Relaxed structures from a DFT study of interstitial Cr at the Frank partial of interstitial type in Si (Fd-3m)

They can include metastable forms and reference structures, such as a clean host or a free molecule. Learned potentials proposed many of the starting structures, and made any amorphous part.

The defect in the dipole's cell (CrSi624, net moment 4 μB), relaxed in r2SCAN:
625
Lattice="20.0514 -20.3168 -0.0005 20.2121 20.3168 -0.0013 0 0 15.3992" pbc="T T T"
Si 25.357 -12.401 0.02
Si 18.645 -9.763 0.018
Si 14.135 -9.135 0.004
Si 20.892 -9.022 0.038
Si 14.143 -6.75 0.042
Si 25.571 6.813 0.039
Si 18.803 9.021 0.037
Si 25.581 9.202 0.003
Si 21.05 9.774 0.016
Si 14.338 12.394 0.021
Si 25.371 -10.06 0.058
Si 27.657 -9.537 0.102
Si 27.655 -7.159 0.118
Si 20.913 -6.675 0.078
Si 29.927 -6.603 0.136
Si 23.189 -6 0.098
Si 16.377 -5.888 0.067
Si 23.227 -3.632 0.136
Si 16.388 -3.511 0.117
Si 11.801 -2.806 0.12
Si 18.666 -2.736 0.127
Si 21.048 2.75 0.125
Si 27.945 3.176 0.115
Si 23.328 3.535 0.111
Si 16.458 3.603 0.139
Si 23.342 5.919 0.061
Si 16.502 5.978 0.098
Si 9.78 6.555 0.131
Si 18.781 6.669 0.077
Si 12.046 7.133 0.118
Si 12.043 9.512 0.101
Si 14.326 10.05 0.058
Si 29.943 -4.22 0.187
Si 25.504 -2.94 0.163
Si 18.717 -0.364 0.191
Si 20.993 0.377 0.19
Si 14.171 2.893 0.166
Si 9.759 4.16 0.176
Si 25.501 -0.543 0.275
Si 14.178 0.473 0.279
Si 11.916 -0.293 0.426
Si 27.775 0.071 0.427
Si 8.294 -1.331 1.472
Si 31.36 1.355 1.478
Si 6.007 -1.131 1.596
Si 33.65 1.152 1.616
Si 35.839 -1.945 1.747
Si 33.73 -1.112 1.672
Si 5.946 1.13 1.653
Si 3.834 1.957 1.739
Si 37.792 1.981 1.733
Si 22.078 18.354 1.732
Si 19.729 -19.145 1.751
Si 17.557 -15.994 1.838
Si 6.383 -4.755 1.841
Si 8.502 -3.625 1.84
Si 31.18 3.669 1.817
Si 33.303 4.793 1.839
Si 22.125 16.013 1.835
Si 19.93 19.161 1.751
Si 24.116 -16.062 1.869
Si 19.752 -15.205 1.855
Si 26.443 -13.257 1.944
Si 13.088 -13.194 1.869
Si 19.753 -12.874 1.898
Si 15.27 -12.224 1.89
Si 21.988 -12.149 1.919
Si 15.277 -9.866 1.926
Si 10.813 -9.553 1.893
Si 17.504 -9.016 1.947
Si 10.857 -7.177 1.889
Si 33.33 -4.74 1.901
Si 35.622 -4.246 1.871
Si 6.361 4.736 1.898
Si 28.848 7.247 1.89
Si 22.2 9.035 1.944
Si 28.887 9.621 1.894
Si 24.423 9.904 1.925
Si 17.706 12.155 1.918
Si 24.43 12.26 1.887
Si 19.939 12.886 1.896
Si 13.254 13.25 1.947
Si 26.613 13.237 1.866
Si 19.932 15.218 1.853
Si 28.743 -10.452 2.03
Si 22.009 -9.815 1.96
Si 24.285 -9.193 1.985
Si 31.008 -7.521 2.046
Si 24.306 -6.832 2.02
Si 17.521 -6.654 1.988
Si 26.588 -6.219 2.045
Si 12.981 -6.021 1.971
Si 19.782 -5.884 2.007
Si 12.969 -3.587 2.035
Si 19.815 -3.52 2.048
Si 15.231 -2.733 2.049
Si 24.484 2.741 2.036
Si 19.894 3.529 2.046
Si 19.925 5.894 2.004
Si 26.724 6.079 1.975
Si 13.114 6.201 2.046
Si 22.188 6.672 1.983
Si 15.394 6.823 2.02
Si 8.696 7.487 2.041
Si 15.414 9.186 1.985
Si 17.688 9.819 1.959
Si 10.961 10.423 2.033
Si 26.622 -3.815 2.079
Si 28.905 -3.193 2.143
Si 22.103 -2.795 2.063
Si 22.134 -0.415 2.12
Si 17.576 0.422 2.123
Si 17.604 2.798 2.066
Si 10.795 3.154 2.135
Si 26.729 3.646 2.063
Si 13.075 3.796 2.082
Si 15.309 -0.339 2.176
Si 24.404 0.338 2.165
Si 28.827 -0.776 2.441
Si 10.876 0.719 2.426
Si 8.821 -0.063 3.334
Si 30.854 0.079 3.347
Si 5.027 -1.919 3.543
Si 32.529 -1.586 3.589
Si 2.871 -1.154 3.647
Si 7.145 1.598 3.574
Si 34.637 1.944 3.559
Si 20.745 -18.342 3.681
Si 36.837 -1.141 3.67
Si 2.832 1.158 3.663
Si 36.792 1.173 3.651
Si 18.922 18.356 3.683
Si 20.828 -16.001 3.775
Si 23.046 -15.265 3.797
Si 16.464 -15.225 3.768
Si 23.078 -12.953 3.841
Si 16.434 -12.903 3.81
Si 18.646 -12.098 3.827
Si 11.958 -10.22 3.816
Si 9.708 -6.525 3.804
Si 5.177 -4.207 3.755
Si 9.726 -4.138 3.789
Si 32.245 -3.877 3.819
Si 7.445 3.88 3.82
Si 29.971 4.178 3.777
Si 34.507 4.237 3.754
Si 29.994 6.572 3.799
Si 32.127 7.733 3.795
Si 27.74 10.272 3.819
Si 21.051 12.114 3.825
Si 27.784 12.634 3.797
Si 23.261 12.93 3.807
Si 16.616 12.957 3.841
Si 16.642 15.272 3.797
Si 23.222 15.25 3.765
Si 18.856 16.014 3.775
Si 25.358 -12.399 3.869
Si 25.374 -10.057 3.907
Si 18.651 -9.758 3.868
Si 14.119 -9.157 3.853
Si 20.9 -9.012 3.888
Si 14.136 -6.766 3.892
Si 20.924 -6.662 3.927
Si 23.204 -5.977 3.947
Si 16.371 -5.896 3.917
Si 23.339 5.914 3.912
Si 16.503 5.977 3.948
Si 18.782 6.669 3.926
Si 25.566 6.812 3.894
Si 18.803 9.02 3.887
Si 25.581 9.202 3.855
Si 21.05 9.773 3.866
Si 14.326 10.05 3.908
Si 14.339 12.393 3.871
Si 27.659 -9.532 3.951
Si 27.656 -7.152 3.967
Si 29.924 -6.583 3.983
Si 29.938 -4.191 4.029
Si 23.247 -3.6 3.986
Si 16.385 -3.517 3.967
Si 25.533 -2.895 4.012
Si 11.8 -2.806 3.97
Si 18.663 -2.739 3.976
Si 18.716 -0.367 4.039
Si 20.993 0.375 4.037
Si 21.049 2.749 3.974
Si 27.911 2.822 3.971
Si 14.172 2.891 4.016
Si 23.331 3.528 3.96
Si 16.459 3.602 3.988
Si 9.759 4.159 4.026
Si 9.78 6.554 3.981
Si 12.046 7.131 3.969
Si 12.044 9.509 3.953
Si 25.527 -0.471 4.123
Si 14.177 0.472 4.128
Si 11.915 -0.293 4.276
Si 27.79 0.289 4.27
Si 8.293 -1.331 5.321
Si 31.377 1.354 5.334
Si 6.005 -1.13 5.446
Si 33.728 -1.112 5.518
Si 5.942 1.13 5.504
Si 33.664 1.15 5.465
Si 19.733 -19.144 5.604
Si 35.837 -1.945 5.595
Si 3.829 1.956 5.591
Si 37.798 1.982 5.588
Si 22.079 18.356 5.583
Si 19.931 19.162 5.603
Si 24.116 -16.063 5.719
Si 17.558 -15.993 5.686
Si 19.754 -15.203 5.704
Si 13.083 -13.2 5.716
Si 19.756 -12.872 5.747
Si 15.266 -12.226 5.737
Si 10.811 -9.563 5.739
Si 10.857 -7.184 5.736
Si 6.381 -4.753 5.691
Si 33.33 -4.735 5.747
Si 35.623 -4.247 5.719
Si 8.501 -3.624 5.69
Si 31.188 3.656 5.681
Si 6.361 4.736 5.748
Si 33.306 4.79 5.688
Si 28.844 7.224 5.733
Si 28.889 9.605 5.737
Si 24.428 12.26 5.737
Si 19.939 12.886 5.746
Si 26.61 13.24 5.715
Si 19.933 15.217 5.703
Si 22.125 16.016 5.683
Si 26.443 -13.257 5.793
Si 21.99 -12.147 5.768
Si 15.275 -9.869 5.774
Si 22.012 -9.812 5.809
Si 24.288 -9.188 5.833
Si 17.504 -9.016 5.795
Si 17.521 -6.655 5.837
Si 12.979 -6.025 5.82
Si 26.726 6.053 5.815
Si 22.187 6.668 5.835
Si 22.199 9.033 5.794
Si 15.415 9.185 5.834
Si 17.688 9.817 5.809
Si 24.422 9.903 5.775
Si 17.707 12.153 5.768
Si 13.254 13.254 5.794
Si 28.743 -10.451 5.879
Si 31.006 -7.513 5.889
Si 24.31 -6.825 5.868
Si 26.59 -6.211 5.893
Si 19.783 -5.883 5.855
Si 26.626 -3.803 5.928
Si 12.968 -3.59 5.884
Si 19.816 -3.519 5.897
Si 22.104 -2.791 5.914
Si 15.23 -2.735 5.898
Si 24.48 2.745 5.897
Si 17.605 2.797 5.916
Si 19.896 3.528 5.896
Si 26.739 3.608 5.886
Si 13.076 3.794 5.931
Si 19.924 5.893 5.855
Si 13.115 6.198 5.895
Si 15.394 6.822 5.87
Si 8.696 7.488 5.89
Si 10.96 10.427 5.88
Si 28.904 -3.163 5.981
Si 22.131 -0.414 5.97
Si 15.307 -0.34 6.025
Si 24.398 0.347 6.02
Si 17.575 0.421 5.971
Si 10.795 3.153 5.985
Si 28.813 -0.721 6.279
Si 10.877 0.718 6.276
Si 8.822 -0.062 7.183
Si 30.853 0.082 7.198
Si 5.027 -1.916 7.394
Si 32.527 -1.585 7.437
Si 7.146 1.598 7.422
Si 34.637 1.942 7.414
Si 20.738 -18.342 7.538
Si 2.87 -1.153 7.499
Si 36.832 -1.142 7.52
Si 2.827 1.158 7.517
Si 36.792 1.172 7.504
Si 18.919 18.356 7.533
Si 20.828 -16.001 7.625
Si 23.046 -15.265 7.646
Si 16.466 -15.225 7.616
Si 9.707 -6.528 7.65
Si 5.176 -4.204 7.605
Si 9.726 -4.139 7.636
Si 29.969 4.177 7.63
Si 34.511 4.235 7.603
Si 29.992 6.571 7.648
Si 32.126 7.732 7.642
Si 27.784 12.63 7.641
Si 16.643 15.271 7.646
Si 23.219 15.255 7.614
Si 18.857 16.013 7.624
Si 23.078 -12.953 7.69
Si 16.434 -12.903 7.656
Si 25.358 -12.399 7.718
Si 18.646 -12.098 7.675
Si 11.958 -10.221 7.665
Si 18.651 -9.758 7.716
Si 14.119 -9.158 7.701
Si 20.899 -9.012 7.737
Si 14.136 -6.766 7.741
Si 32.248 -3.876 7.669
Si 7.445 3.88 7.669
Si 25.57 6.795 7.737
Si 18.802 9.02 7.737
Si 25.583 9.191 7.699
Si 21.048 9.773 7.715
Si 27.74 10.266 7.66
Si 21.05 12.115 7.674
Si 14.339 12.394 7.718
Si 23.257 12.936 7.654
Si 16.616 12.957 7.69
Si 25.374 -10.057 7.755
Si 27.659 -9.532 7.799
Si 27.656 -7.151 7.813
Si 20.924 -6.662 7.776
Si 29.922 -6.576 7.824
Si 23.203 -5.977 7.796
Si 16.371 -5.897 7.765
Si 23.245 -3.601 7.836
Si 16.384 -3.517 7.816
Si 11.8 -2.807 7.819
Si 18.662 -2.739 7.825
Si 21.048 2.748 7.828
Si 27.904 2.825 7.827
Si 23.329 3.529 7.819
Si 16.459 3.601 7.838
Si 23.338 5.912 7.765
Si 16.502 5.977 7.798
Si 9.78 6.554 7.83
Si 18.781 6.668 7.776
Si 12.047 7.129 7.816
Si 12.045 9.507 7.797
Si 14.326 10.05 7.756
Si 29.939 -4.18 7.865
Si 25.531 -2.896 7.861
Si 18.713 -0.367 7.888
Si 20.988 0.375 7.887
Si 14.172 2.891 7.866
Si 9.759 4.159 7.875
Si 25.519 -0.473 7.975
Si 14.178 0.472 7.978
Si 11.916 -0.293 8.125
Si 27.776 0.293 8.132
Si 8.294 -1.331 9.17
Si 31.366 1.359 9.19
Si 6.007 -1.13 9.296
Si 33.654 1.151 9.318
Si 35.831 -1.944 9.444
Si 33.72 -1.112 9.371
Si 5.946 1.13 9.353
Si 3.834 1.956 9.44
Si 37.779 1.98 9.449
Si 22.077 18.356 9.434
Si 19.719 -19.145 9.46
Si 17.557 -15.994 9.536
Si 6.382 -4.753 9.537
Si 8.502 -3.624 9.538
Si 31.196 3.668 9.529
Si 33.313 4.796 9.536
Si 22.124 16.015 9.535
Si 19.928 19.161 9.454
Si 24.115 -16.062 9.569
Si 19.753 -15.205 9.554
Si 26.442 -13.257 9.642
Si 13.089 -13.194 9.561
Si 19.753 -12.874 9.596
Si 15.27 -12.224 9.584
Si 21.988 -12.149 9.618
Si 15.277 -9.867 9.622
Si 10.812 -9.557 9.587
Si 17.504 -9.016 9.644
Si 10.857 -7.181 9.584
Si 33.332 -4.739 9.594
Si 35.624 -4.247 9.567
Si 6.361 4.736 9.597
Si 28.845 7.237 9.58
Si 22.198 9.036 9.642
Si 28.888 9.615 9.583
Si 24.418 9.912 9.611
Si 17.706 12.155 9.619
Si 24.427 12.266 9.578
Si 19.939 12.886 9.596
Si 26.611 13.24 9.56
Si 13.254 13.251 9.642
Si 19.932 15.218 9.554
Si 28.743 -10.453 9.727
Si 22.01 -9.815 9.659
Si 24.286 -9.192 9.682
Si 31.008 -7.525 9.724
Si 24.306 -6.83 9.717
Si 17.52 -6.655 9.686
Si 26.588 -6.219 9.741
Si 12.98 -6.023 9.668
Si 19.782 -5.885 9.704
Si 12.969 -3.588 9.733
Si 19.813 -3.521 9.746
Si 15.231 -2.734 9.748
Si 19.894 3.529 9.748
Si 26.736 3.616 9.742
Si 19.924 5.894 9.705
Si 26.728 6.063 9.668
Si 13.114 6.2 9.745
Si 22.186 6.671 9.685
Si 15.394 6.822 9.719
Si 8.696 7.487 9.739
Si 15.414 9.185 9.683
Si 17.688 9.818 9.66
Si 10.961 10.42 9.722
Si 26.622 -3.813 9.774
Si 28.906 -3.185 9.821
Si 22.099 -2.795 9.763
Si 22.121 -0.417 9.819
Si 17.576 0.421 9.822
Si 24.479 2.74 9.757
Si 17.604 2.797 9.766
Si 10.795 3.154 9.835
Si 13.075 3.795 9.781
Si 15.308 -0.34 9.876
Si 24.385 0.339 9.869
Si 28.819 -0.75 10.12
Si 10.877 0.718 10.125
Si 8.822 -0.064 11.033
Si 30.842 0.072 11.046
Si 5.028 -1.92 11.243
Si 32.514 -1.592 11.286
Si 2.873 -1.155 11.348
Si 7.147 1.599 11.273
Si 34.594 1.942 11.285
Si 20.745 -18.343 11.383
Si 36.827 -1.14 11.369
Si 2.833 1.157 11.364
Si 36.76 1.173 11.366
Si 18.915 18.358 11.383
Si 20.826 -16.002 11.475
Si 23.044 -15.267 11.497
Si 16.466 -15.226 11.466
Si 23.076 -12.955 11.54
Si 16.432 -12.904 11.506
Si 18.643 -12.101 11.524
Si 11.967 -10.201 11.513
Si 9.709 -6.523 11.498
Si 5.178 -4.208 11.455
Si 9.727 -4.136 11.485
Si 32.25 -3.886 11.516
Si 7.445 3.881 11.519
Si 34.509 4.24 11.454
Si 29.993 4.251 11.467
Si 30.018 6.626 11.493
Si 32.147 7.76 11.489
Si 25.576 9.219 11.536
Si 27.741 10.278 11.506
Si 21.051 12.115 11.524
Si 27.784 12.638 11.488
Si 23.262 12.929 11.505
Si 16.615 12.96 11.541
Si 23.222 15.25 11.465
Si 16.639 15.275 11.499
Si 18.854 16.015 11.475
Si 25.356 -12.402 11.568
Si 25.371 -10.062 11.605
Si 18.647 -9.762 11.566
Si 27.656 -9.539 11.648
Si 14.127 -9.147 11.55
Si 20.895 -9.019 11.586
Si 14.139 -6.759 11.59
Si 20.916 -6.671 11.626
Si 23.193 -5.994 11.646
Si 16.374 -5.893 11.615
Si 23.34 5.919 11.614
Si 16.502 5.978 11.648
Si 18.781 6.669 11.626
Si 25.56 6.837 11.569
Si 18.802 9.021 11.587
Si 12.043 9.511 11.648
Si 21.049 9.774 11.565
Si 14.326 10.049 11.606
Si 14.339 12.392 11.568
Si 27.652 -7.161 11.662
Si 29.926 -6.612 11.66
Si 29.948 -4.234 11.684
Si 23.228 -3.623 11.685
Si 16.386 -3.514 11.666
Si 25.51 -2.935 11.709
Si 11.801 -2.805 11.668
Si 18.664 -2.738 11.676
Si 18.716 -0.365 11.74
Si 20.992 0.377 11.741
Si 21.048 2.75 11.678
Si 14.171 2.892 11.716
Si 27.941 2.929 11.683
Si 23.329 3.533 11.672
Si 16.458 3.603 11.688
Si 9.759 4.16 11.725
Si 9.78 6.554 11.68
Si 12.046 7.132 11.667
Si 25.467 -0.525 11.822
Si 14.178 0.473 11.828
Si 11.916 -0.292 11.975
Si 27.728 0.112 11.985
Si 8.295 -1.332 13.021
Si 6.007 -1.131 13.146
Si 31.257 1.356 13.053
Si 33.703 -1.103 13.217
Si 5.946 1.129 13.203
Si 33.581 1.163 13.188
Si 19.73 -19.145 13.302
Si 35.819 -1.932 13.293
Si 3.834 1.957 13.289
Si 37.793 1.98 13.287
Si 22.079 18.354 13.282
Si 19.931 19.161 13.302
Si 24.115 -16.062 13.419
Si 17.555 -15.995 13.387
Si 19.75 -15.206 13.404
Si 13.091 -13.182 13.414
Si 19.75 -12.876 13.447
Si 15.273 -12.219 13.435
Si 10.819 -9.544 13.437
Si 10.859 -7.172 13.434
Si 6.383 -4.756 13.389
Si 33.328 -4.743 13.447
Si 35.617 -4.238 13.419
Si 8.503 -3.626 13.389
Si 31.186 3.701 13.379
Si 6.361 4.736 13.447
Si 33.316 4.807 13.388
Si 28.866 7.271 13.429
Si 28.892 9.638 13.431
Si 24.43 12.259 13.435
Si 19.939 12.886 13.446
Si 26.613 13.237 13.413
Si 19.932 15.218 13.403
Si 22.126 16.013 13.384
Si 26.442 -13.257 13.493
Si 21.985 -12.153 13.468
Si 15.278 -9.862 13.473
Si 22.004 -9.82 13.509
Si 24.28 -9.203 13.533
Si 17.506 -9.014 13.495
Si 17.521 -6.653 13.536
Si 12.983 -6.018 13.519
Si 26.729 6.144 13.491
Si 22.186 6.674 13.534
Si 22.199 9.037 13.493
Si 15.414 9.186 13.534
Si 17.688 9.818 13.509
Si 24.424 9.903 13.471
Si 17.706 12.154 13.468
Si 13.254 13.248 13.492
Si 28.742 -10.452 13.578
Si 31.006 -7.518 13.585
Si 24.297 -6.844 13.568
Si 26.578 -6.24 13.592
Si 19.783 -5.884 13.555
Si 26.604 -3.842 13.625
Si 12.97 -3.585 13.584
Si 19.815 -3.519 13.596
Si 22.103 -2.795 13.615
Si 15.232 -2.732 13.598
Si 17.603 2.798 13.616
Si 24.498 2.755 13.6
Si 19.892 3.53 13.597
Si 26.721 3.738 13.57
Si 13.075 3.796 13.631
Si 19.924 5.894 13.554
Si 13.114 6.201 13.595
Si 15.393 6.823 13.57
Si 8.696 7.487 13.59
Si 10.96 10.425 13.578
Si 28.913 -3.323 13.651
Si 22.134 -0.412 13.673
Si 15.309 -0.338 13.726
Si 24.405 0.343 13.733
Si 17.576 0.423 13.673
Si 10.795 3.154 13.685
Cr 28.54 1.534 13.844
Si 10.877 0.718 13.975
Si 28.826 -0.995 14.076
Si 8.823 -0.064 14.883
Si 30.815 0.025 14.929
Si 5.028 -1.92 15.093
Si 32.537 -1.603 15.146
Si 7.147 1.598 15.122
Si 34.62 1.945 15.11
Si 20.745 -18.343 15.231
Si 2.873 -1.155 15.197
Si 36.829 -1.141 15.216
Si 2.833 1.157 15.213
Si 36.779 1.173 15.197
Si 18.917 18.357 15.23
Si 20.827 -16.002 15.325
Si 23.044 -15.266 15.347
Si 16.464 -15.226 15.318
Si 5.178 -4.208 15.305
Si 9.727 -4.138 15.337
Si 34.506 4.239 15.306
Si 30.015 4.352 15.324
Si 32.167 7.796 15.346
Si 27.785 12.632 15.344
Si 23.222 15.25 15.315
Si 16.639 15.276 15.345
Si 18.854 16.014 15.324
Si 23.076 -12.954 15.39
Si 16.43 -12.904 15.359
Si 18.642 -12.102 15.376
Si 11.978 -10.176 15.367
Si 9.709 -6.526 15.352
Si 32.247 -3.892 15.37
Si 7.445 3.881 15.369
Si 30.046 6.694 15.353
Si 27.743 10.27 15.365
Si 21.051 12.115 15.374
Si 23.262 12.929 15.356
Si 16.614 12.96 15.389
